Relaxed point defects in Zn5In2Sn5N12 (Cm)

Each is one defect in a periodic cell, named by the atoms that it adds and removes. Nearby atoms may have rearranged, and its site needn't be the most stable one. Unless it was free, the lattice is the bulk crystal's, which may come from another functional.

O in place of one N atom (In8N47OSn20Zn20, charge -1), loosely relaxed in r2SCAN+rVV10:
96
Lattice="0.0068 0 -11.0066 -11.7619 0 -0.003 -5.881 10.1878 -0.0015" pbc="T T T"
Sn -8.882 1.696 -10.959
Sn -11.724 3.4 -10.993
Zn -8.812 5.038 -10.979
Zn -11.776 6.736 -10.955
Sn -5.848 6.786 -10.985
Sn -8.715 8.404 -10.963
Zn -11.726 0.005 -10.93
Sn -2.831 1.774 -10.949
Zn -5.856 3.426 -10.948
Sn -14.773 8.49 -10.938
In -11.78 10.176 -10.949
O -14.354 5.936 -9.33
N -0.064 0.011 -8.967
N -2.906 1.745 -8.895
N -8.927 1.753 -8.912
N -11.788 3.422 -8.922
N -5.782 3.455 -8.899
N -8.779 5.031 -8.932
N -11.679 6.684 -8.905
N -5.859 6.784 -8.912
N -8.744 8.356 -8.893
N -14.83 8.665 -8.897
N -11.727 10.16 -8.811
Zn -9.985 0.094 -8.268
Zn -12.622 1.618 -8.259
Zn -9.843 3.383 -8.25
Sn -12.871 5.062 -8.265
Zn -15.717 6.99 -8.255
In -12.834 8.409 -8.261
In -6.922 1.728 -8.229
Sn -3.776 3.544 -8.164
Sn -6.837 5.099 -8.231
Sn -9.765 6.678 -8.206
Zn -6.689 8.578 -8.239
In -9.696 10.159 -8.23
N -9.836 0.007 -6.208
N -12.703 1.701 -6.201
N -9.809 3.418 -6.198
N -12.77 5.103 -6.163
N -6.866 5.085 -6.152
N -3.912 6.764 -6.217
N -6.801 8.464 -6.19
N -6.919 1.767 -6.073
N -9.8 6.765 -6.129
N -12.782 8.396 -6.098
N -3.973 3.346 -6.042
N -9.669 10.157 -6.042
Sn -8.904 1.696 -5.464
Sn -11.75 3.409 -5.517
Zn -5.905 3.404 -5.475
Zn -8.817 5.034 -5.48
Zn -2.964 5.103 -5.479
Zn -11.773 6.751 -5.505
Sn -5.845 6.766 -5.487
Sn -8.706 8.387 -5.463
Sn -14.768 8.499 -5.49
In -11.787 10.175 -5.468
Zn -11.745 0.001 -5.426
Sn -2.84 1.753 -5.447
N -5.951 10.182 -3.462
N -8.945 1.687 -3.412
N -2.89 1.796 -3.366
N -11.763 3.39 -3.442
N -5.866 3.461 -3.407
N -8.823 5.029 -3.422
N -14.712 5.151 -3.42
N -11.733 6.717 -3.442
N -5.892 6.778 -3.418
N -8.771 8.364 -3.391
N -14.816 8.506 -3.441
N -11.725 10.177 -3.32
Sn -12.757 5.047 -2.763
Zn -15.721 6.866 -2.774
Zn -15.857 10.184 -2.775
Zn -12.586 1.612 -2.737
In -6.959 1.713 -2.712
Zn -9.838 3.338 -2.745
Sn -3.919 3.478 -2.716
Sn -6.887 5.122 -2.713
Sn -9.802 6.692 -2.709
In -12.842 8.45 -2.716
Zn -6.699 8.566 -2.731
In -9.693 10.172 -2.727
N -9.81 0.003 -0.717
N -12.697 1.709 -0.694
N -9.797 3.413 -0.697
N -12.713 5.079 -0.701
N -3.953 6.82 -0.746
N -6.818 8.476 -0.685
N -6.89 1.783 -0.561
N -3.905 3.427 -0.629
N -6.861 5.09 -0.637
N -9.812 6.776 -0.635
N -12.789 8.39 -0.564
N -9.678 10.181 -0.555
Zn -14.686 5.192 -0.125

O in place of one N atom (In16N95OSn40Zn40, charge +1), relaxed in r2SCAN+rVV10:
192
Lattice="5.8844 -10.1878 -5.5018 -5.8844 -10.1878 5.5018 -11.7551 0 -11.0096" pbc="T T T"
O -5.94 -10.188 -14.451
Zn -3.996 -10.187 -13.756
Zn -6.734 -11.867 -13.74
Zn -6.733 -8.51 -13.739
N -9.788 -16.954 -11.695
N -6.859 -15.272 -11.654
N -6.797 -11.891 -11.714
N -3.948 -10.188 -11.723
N -6.797 -8.485 -11.715
N -6.859 -5.104 -11.654
N -9.788 -3.423 -11.696
N -9.803 -13.59 -11.647
N -9.663 -10.188 -11.568
N -9.804 -6.786 -11.647
Sn -11.719 -16.959 -10.988
Zn -8.81 -15.323 -10.981
Zn -11.766 -13.615 -10.989
Sn -5.842 -13.592 -10.979
Sn -8.706 -11.966 -10.978
Sn -3.01 -11.882 -10.96
In -11.778 -10.189 -10.959
In -0.016 -10.188 -10.962
Sn -3.01 -8.495 -10.959
Sn -8.707 -8.41 -10.979
Zn -11.767 -6.761 -10.989
Sn -5.842 -6.784 -10.979
Zn -8.809 -5.053 -10.981
Sn -11.719 -3.418 -10.988
Zn -5.854 -10.189 -10.917
N -5.954 -10.188 -8.965
N -8.958 -18.686 -8.919
N -11.753 -16.984 -8.916
N -5.864 -16.904 -8.926
N -8.823 -15.335 -8.93
N -11.734 -13.67 -8.93
N -5.883 -13.592 -8.913
N -8.768 -12.005 -8.91
N -3.069 -11.873 -8.913
N -3.068 -8.503 -8.913
N -8.768 -8.372 -8.91
N -5.883 -6.784 -8.913
N -11.734 -6.706 -8.931
N -8.823 -5.041 -8.93
N -5.864 -3.472 -8.926
N -11.753 -3.393 -8.916
N -8.959 -1.69 -8.919
N -11.708 -10.189 -8.818
N 0.039 -10.189 -8.82
Zn -4.101 -10.188 -8.267
In 2.074 -10.189 -8.25
In -6.955 -18.65 -8.226
Zn -9.82 -17.018 -8.236
Sn -12.763 -15.324 -8.224
Sn -6.888 -15.242 -8.22
Sn -9.795 -13.673 -8.214
Zn -3.954 -13.53 -8.232
In -12.827 -11.914 -8.23
In -1.079 -11.911 -8.223
Zn -6.696 -11.812 -8.239
In -9.672 -10.188 -8.24
Zn -6.697 -8.564 -8.241
In -12.826 -8.462 -8.23
In -1.078 -8.465 -8.223
Zn -3.954 -6.847 -8.232
Sn -9.795 -6.703 -8.214
Sn -12.764 -5.053 -8.225
Sn -6.887 -5.134 -8.219
Zn -9.82 -3.359 -8.236
In -6.956 -1.726 -8.226
N -9.797 -16.96 -6.191
N -3.92 -13.604 -6.185
N -6.807 -11.906 -6.196
N -15.705 -10.188 -6.188
N -3.944 -10.188 -6.21
N -6.807 -8.471 -6.196
N -3.921 -6.773 -6.186
N -9.797 -3.417 -6.191
N -6.907 -18.595 -6.076
N -3.933 -16.97 -6.132
N -6.868 -15.278 -6.146
N -0.986 -15.287 -6.138
N -9.81 -13.595 -6.14
N -12.777 -11.971 -6.075
N -1.026 -11.972 -6.072
N -9.663 -10.188 -6.061
N 2.09 -10.189 -6.063
N -12.777 -8.405 -6.075
N -1.026 -8.405 -6.072
N -9.81 -6.781 -6.14
N -6.868 -5.098 -6.146
N -0.986 -5.089 -6.138
N -3.933 -3.407 -6.132
N -6.907 -1.781 -6.076
Zn -5.896 -16.948 -5.48
Zn -8.818 -15.33 -5.472
Zn -2.94 -15.231 -5.472
Zn -11.767 -13.621 -5.483
Sn -5.851 -13.596 -5.468
Zn -0.015 -13.616 -5.481
Sn -8.71 -11.971 -5.468
Sn 3.037 -11.972 -5.484
Sn -14.764 -11.89 -5.47
Sn -3.018 -11.88 -5.455
Zn -17.616 -10.188 -5.502
In -11.772 -10.188 -5.46
In -0.029 -10.189 -5.465
Sn -14.764 -8.486 -5.47
Sn -3.018 -8.497 -5.455
Sn -8.71 -8.405 -5.468
Sn 3.037 -8.406 -5.484
Zn -11.768 -6.754 -5.483
Sn -5.851 -6.781 -5.468
Zn -0.016 -6.76 -5.481
Zn -2.941 -5.146 -5.472
Zn -8.818 -5.046 -5.471
Zn -5.896 -3.428 -5.48
Zn -5.864 -10.189 -5.427
N -5.958 -10.188 -3.465
N -2.891 -18.557 -3.389
N 0 -16.966 -3.391
N -5.866 -16.903 -3.421
N -8.836 -15.34 -3.419
N -2.949 -15.22 -3.417
N -5.888 -13.597 -3.397
N 0.029 -13.65 -3.42
N -8.781 -12.004 -3.395
N 3.005 -11.983 -3.404
N -3.074 -11.875 -3.404
N -3.072 -8.502 -3.404
N -8.78 -8.372 -3.396
N 3.004 -8.394 -3.404
N -5.889 -6.779 -3.397
N 0.029 -6.727 -3.42
N -2.95 -5.158 -3.417
N -8.836 -5.036 -3.418
N -5.866 -3.473 -3.421
N 0 -3.412 -3.391
N -2.891 -1.82 -3.389
N -11.726 -10.188 -3.317
N 0.029 -10.189 -3.322
Zn -4.108 -10.188 -2.762
Sn -3.925 -16.885 -2.715
Sn -1.01 -15.311 -2.722
Sn -6.899 -15.246 -2.713
Sn -9.807 -13.674 -2.708
Sn 1.968 -13.665 -2.711
Zn -3.96 -13.529 -2.726
In -1.087 -11.91 -2.717
Zn -6.701 -11.811 -2.737
In -9.688 -10.188 -2.734
In 2.047 -10.189 -2.736
Zn -6.703 -8.565 -2.739
In -1.087 -8.467 -2.717
Zn -3.96 -6.848 -2.726
Sn -9.807 -6.702 -2.708
Sn 1.967 -6.712 -2.711
Sn -6.898 -5.13 -2.713
Sn -1.011 -5.066 -2.722
Sn -3.925 -3.492 -2.715
N -0.919 -18.675 -0.655
N -3.921 -13.603 -0.676
N -6.808 -11.901 -0.687
N -3.946 -10.189 -0.7
N -6.808 -8.477 -0.687
N -3.921 -6.774 -0.676
N -0.919 -1.702 -0.655
N -3.934 -16.966 -0.635
N -0.987 -15.286 -0.645
N -1.025 -11.971 -0.565
N -1.025 -8.406 -0.565
N -0.987 -5.09 -0.645
N -3.934 -3.412 -0.635
N -9.671 -10.188 -0.55
Zn -2.94 -15.23 0.026
Sn -5.854 -13.593 0.035
Sn -8.714 -11.971 0.035
Sn -8.714 -8.405 0.034
Sn -5.854 -6.785 0.034
Zn -2.94 -5.147 0.026
Sn -3.016 -11.879 0.053
Zn -5.863 -10.189 0.09
Sn -3.017 -8.498 0.053
N -2.943 -15.24 2.079
N -3.066 -11.879 2.106
N -5.954 -10.188 2.057
N -3.065 -8.498 2.106
N -2.944 -5.138 2.079
Zn -4.096 -10.188 2.74
Zn -3.949 -13.544 2.765
Zn -6.699 -11.815 2.773
Zn -6.7 -8.562 2.771
Zn -3.949 -6.834 2.765
